Relaxed structures: Mg2Ni3As

In Mg2Ni3As, every Mg atom was replaced by Li, Ca or In. Each began in the structure of Mg2Ni3As, and the atoms and the lattice relaxed within its symmetry.

Mg2Ni3As (R-3m), relaxed in PBEsol (VASP):
{"group": "R-3m", "cell": {"a": 4.986, "c": 11.165}, "sites": [["As", "3a", 0, 0, 0], ["Mg", "6c", 0, 0, 0.375], ["Ni", "9d", 0, 0.5, 0.5]]}

Mg2Ni3As (R-3m), relaxed in vdW-DF2 (VASP):
{"group": "R-3m", "cell": {"a": 5.184, "c": 11.493}, "sites": [["As", "3a", 0, 0, 0], ["Mg", "6c", 0, 0, 0.3747], ["Ni", "9d", 0, 0.5, 0.5]]}

Li2Ni3As (R-3m), relaxed in PBEsol (VASP):
{"group": "R-3m", "cell": {"a": 4.834, "c": 11.101}, "sites": [["As", "3a", 0, 0, 0], ["Li", "6c", 0, 0, 0.3777], ["Ni", "9d", 0, 0.5, 0.5]]}

Li2Ni3As (R-3m), relaxed in vdW-DF2 (VASP):
{"group": "R-3m", "cell": {"a": 5.021, "c": 11.559}, "sites": [["As", "3a", 0, 0, 0], ["Li", "6c", 0, 0, 0.3773], ["Ni", "9d", 0, 0.5, 0.5]]}

Ca2Ni3As (R-3m), relaxed in PBEsol (VASP):
{"group": "R-3m", "cell": {"a": 5.158, "c": 12.116}, "sites": [["As", "3a", 0, 0, 0], ["Ca", "6c", 0, 0, 0.3764], ["Ni", "9d", 0, 0.5, 0.5]]}

Ca2Ni3As (R-3m), relaxed in vdW-DF2 (VASP):
{"group": "R-3m", "cell": {"a": 5.343, "c": 12.842}, "sites": [["As", "3a", 0, 0, 0], ["Ca", "6c", 0, 0, 0.3763], ["Ni", "9d", 0, 0.5, 0.5]]}

In2Ni3As (R-3m), unstable to distortion according to a learned potential, relaxed in PBEsol (VASP):
{"group": "R-3m", "cell": {"a": 5.226, "c": 10.999}, "sites": [["As", "3a", 0, 0, 0], ["In", "6c", 0, 0, 0.3726], ["Ni", "9d", 0, 0.5, 0.5]]}

In2Ni3As (R-3m), unstable to distortion according to a learned potential, relaxed in vdW-DF2 (VASP):
{"group": "R-3m", "cell": {"a": 5.635, "c": 11.275}, "sites": [["As", "3a", 0, 0, 0], ["In", "6c", 0, 0, 0.37], ["Ni", "9d", 0, 0.5, 0.5]]}

In2Ni3As (R-3m), held on the lattice of Mg2Ni3As, relaxed in r2SCAN (VASP):
{"group": "R-3m", "cell": {"a": 4.996, "c": 11.173}, "sites": [["As", "3a", 0, 0, 0], ["In", "6c", 0, 0, 0.3751], ["Ni", "9d", 0, 0.5, 0.5]]}

In2Ni3As (R-3m), held on the lattice of Mg2Ni3As, relaxed in PBEsol (VASP):
{"group": "R-3m", "cell": {"a": 4.986, "c": 11.165}, "sites": [["As", "3a", 0, 0, 0], ["In", "6c", 0, 0, 0.3751], ["Ni", "9d", 0, 0.5, 0.5]]}

In2Ni3As (R-3m), held on the lattice of Mg2Ni3As, relaxed in vdW-DF2 (VASP):
{"group": "R-3m", "cell": {"a": 5.184, "c": 11.492}, "sites": [["As", "3a", 0, 0, 0], ["In", "6c", 0, 0, 0.3744], ["Ni", "9d", 0, 0.5, 0.5]]}
